Relaxed crystal structures

Fe12(BO3)(CO3)11 (P1), relaxed in r2SCAN+U:
{"group": "P1", "cell": {"a": 8.139, "b": 8.137, "c": 11.562, "alpha": 103.37, "beta": 103.87, "gamma": 119.98}, "sites": [["Fe", "1a", 0, 0, 0], ["Fe", "1a", 0.3437, 0.6666, -0.0005], ["Fe", "1a", 0.6767, 0.3444, -0.0017], ["Fe", "1a", 0.5076, 0.5085, 0.241], ["Fe", "1a", 0.8351, 0.1618, 0.2415], ["Fe", "1a", 0.1608, 0.8269, 0.2405], ["Fe", "1a", 0.0017, -0.0002, 0.4923], ["Fe", "1a", 0.3378, 0.6669, 0.4938], ["Fe", "1a", 0.6675, 0.335, 0.4916], ["Fe", "1a", 0.5005, 0.4983, 0.7439], ["Fe", "1a", 0.8361, 0.169, 0.7426], ["Fe", "1a", 0.1739, 0.8362, 0.7453], ["B", "1a", 0.7545, 0.7479, 0.1164], ["C", "1a", 0.0828, 0.411, 0.1165], ["C", "1a", 0.4175, 0.0853, 0.1158], ["C", "1a", 0.7556, 0.7524, 0.6217], ["C", "1a", 0.0845, 0.4169, 0.6165], ["C", "1a", 0.4222, 0.0871, 0.6218], ["C", "1a", 0.2541, 0.2511, 0.3667], ["C", "1a", 0.9223, 0.5853, 0.3713], ["C", "1a", 0.5829, 0.9189, 0.3685], ["C", "1a", 0.2483, 0.2486, 0.8699], ["C", "1a", 0.9282, 0.5909, 0.8713], ["C", "1a", 0.5905, 0.9183, 0.8718], ["O", "1a", 0.8526, 0.6522, 0.119], ["O", "1a", 0.1708, 0.3147, 0.1101], ["O", "1a", 0.5058, 0.9926, 0.1188], ["O", "1a", 0.8517, 0.9414, 0.1104], ["O", "1a", 0.1771, 0.5935, 0.1192], ["O", "1a", 0.5101, 0.2676, 0.1184], ["O", "1a", 0.5628, 0.6577, 0.1196], ["O", "1a", 0.904, 0.322, 0.1199], ["O", "1a", 0.2291, 0.9913, 0.1106], ["O", "1a", 0.8483, 0.6627, 0.6222], ["O", "1a", 0.1708, 0.3207, 0.6161], ["O", "1a", 0.5155, 0.9979, 0.6218], ["O", "1a", 0.8446, 0.9342, 0.6213], ["O", "1a", 0.1821, 0.6005, 0.6187], ["O", "1a", 0.5106, 0.2687, 0.6206], ["O", "1a", 0.5724, 0.6588, 0.621], ["O", "1a", 0.9027, 0.3311, 0.617], ["O", "1a", 0.2402, 0.9942, 0.6223], ["O", "1a", 0.1629, 0.3417, 0.3667], ["O", "1a", 0.8332, 0.6794, 0.3735], ["O", "1a", 0.4877, 0.0064, 0.3657], ["O", "1a", 0.1666, 0.0709, 0.3692], ["O", "1a", 0.8277, 0.401, 0.3679], ["O", "1a", 0.4952, 0.7387, 0.3711], ["O", "1a", 0.4361, 0.3424, 0.3646], ["O", "1a", 0.105, 0.6766, 0.3726], ["O", "1a", 0.7658, 0.0126, 0.3691], ["O", "1a", 0.1554, 0.3374, 0.8653], ["O", "1a", 0.8407, 0.6876, 0.8749], ["O", "1a", 0.5043, 0.014, 0.8723], ["O", "1a", 0.1596, 0.0699, 0.877], ["O", "1a", 0.8324, 0.4076, 0.8674], ["O", "1a", 0.4935, 0.7332, 0.8663], ["O", "1a", 0.4279, 0.3351, 0.8667], ["O", "1a", 0.1104, 0.6804, 0.8711], ["O", "1a", 0.7768, 0.0095, 0.8753]]}

Fe15In(CO3)16 (P-1), relaxed in r2SCAN+U:
{"group": "P-1", "cell": {"a": 9.413, "b": 9.428, "c": 11.687, "alpha": 113.7, "beta": 113.93, "gamma": 60.37}, "sites": [["In", "1a", 0, 0, 0], ["Fe", "1b", 0, 0, 0.5], ["Fe", "1c", 0, 0.5, 0], ["Fe", "1d", 0.5, 0, 0], ["Fe", "1e", 0.5, 0.5, 0], ["Fe", "1f", 0.5, 0, 0.5], ["Fe", "1g", 0, 0.5, 0.5], ["Fe", "1h", 0.5, 0.5, 0.5], ["Fe", "2i", 0.2534, 0.2527, 0.2541], ["Fe", "2i", 0.7476, 0.2541, 0.2539], ["Fe", "2i", 0.2515, 0.7485, 0.2549], ["Fe", "2i", 0.7504, 0.7509, 0.2525], ["C", "2i", 0.8711, 0.8754, 0.13], ["C", "2i", 0.3836, 0.8727, 0.1324], ["C", "2i", 0.8729, 0.3845, 0.1295], ["C", "2i", 0.3781, 0.3739, 0.127], ["C", "2i", 0.8773, 0.8717, 0.6222], ["C", "2i", 0.3742, 0.8751, 0.6228], ["C", "2i", 0.8773, 0.3737, 0.6257], ["C", "2i", 0.3732, 0.3752, 0.6226], ["O", "2i", 0.0123, 0.2541, 0.1403], ["O", "2i", 0.5153, 0.2382, 0.1272], ["O", "2i", 0.0066, 0.7394, 0.1239], ["O", "2i", 0.5198, 0.7382, 0.1265], ["O", "2i", 0.0143, 0.2389, 0.6267], ["O", "2i", 0.5072, 0.2385, 0.6224], ["O", "2i", 0.0153, 0.7371, 0.622], ["O", "2i", 0.5086, 0.7378, 0.6233], ["O", "2i", 0.8733, 0.0151, 0.1406], ["O", "2i", 0.3725, 0.01, 0.1245], ["O", "2i", 0.87, 0.5187, 0.1229], ["O", "2i", 0.3784, 0.5097, 0.1268], ["O", "2i", 0.8752, 0.0082, 0.6208], ["O", "2i", 0.3782, 0.0101, 0.6239], ["O", "2i", 0.875, 0.5096, 0.6238], ["O", "2i", 0.376, 0.5103, 0.6222], ["O", "2i", 0.2542, 0.8684, 0.1419], ["O", "2i", 0.7326, 0.8728, 0.1234], ["O", "2i", 0.2428, 0.3718, 0.1276], ["O", "2i", 0.7361, 0.3779, 0.1233], ["O", "2i", 0.2367, 0.877, 0.6225], ["O", "2i", 0.743, 0.8678, 0.6226], ["O", "2i", 0.2355, 0.3792, 0.6245], ["O", "2i", 0.7414, 0.3709, 0.6253]]}

Fe11Cr(CO3)12 (P-1), relaxed in r2SCAN+U:
{"group": "P-1", "cell": {"a": 8.084, "b": 8.249, "c": 11.584, "alpha": 103.97, "beta": 102.85, "gamma": 120.31}, "sites": [["Cr", "1a", 0, 0, 0], ["Fe", "1b", 0, 0, 0.5], ["Fe", "2i", 0.3313, 0.6667, 0.0002], ["Fe", "2i", 0.3337, 0.6668, 0.5002], ["Fe", "2i", 0.5051, 0.5066, 0.2528], ["Fe", "2i", 0.8344, 0.1701, 0.25], ["Fe", "2i", 0.1666, 0.8377, 0.2494], ["C", "2i", 0.7518, 0.7539, 0.1225], ["C", "2i", 0.0912, 0.4302, 0.1311], ["C", "2i", 0.4185, 0.0881, 0.1234], ["C", "2i", 0.752, 0.75, 0.6244], ["C", "2i", 0.0833, 0.4152, 0.6247], ["C", "2i", 0.4175, 0.0811, 0.625], ["O", "2i", 0.846, 0.6663, 0.1233], ["O", "2i", 0.1903, 0.3496, 0.1389], ["O", "2i", 0.5113, 0.9995, 0.1257], ["O", "2i", 0.8422, 0.9338, 0.1201], ["O", "2i", 0.1761, 0.607, 0.1249], ["O", "2i", 0.5116, 0.2694, 0.1244], ["O", "2i", 0.57, 0.6645, 0.1246], ["O", "2i", 0.9047, 0.3338, 0.1281], ["O", "2i", 0.2321, 0.9953, 0.1202], ["O", "2i", 0.8449, 0.6612, 0.6236], ["O", "2i", 0.1769, 0.3266, 0.6265], ["O", "2i", 0.5123, 0.994, 0.6269], ["O", "2i", 0.8455, 0.9318, 0.6253], ["O", "2i", 0.176, 0.5954, 0.624], ["O", "2i", 0.5067, 0.2597, 0.6221], ["O", "2i", 0.5687, 0.6595, 0.6244], ["O", "2i", 0.8994, 0.3234, 0.6239], ["O", "2i", 0.2342, 0.9898, 0.6257]]}
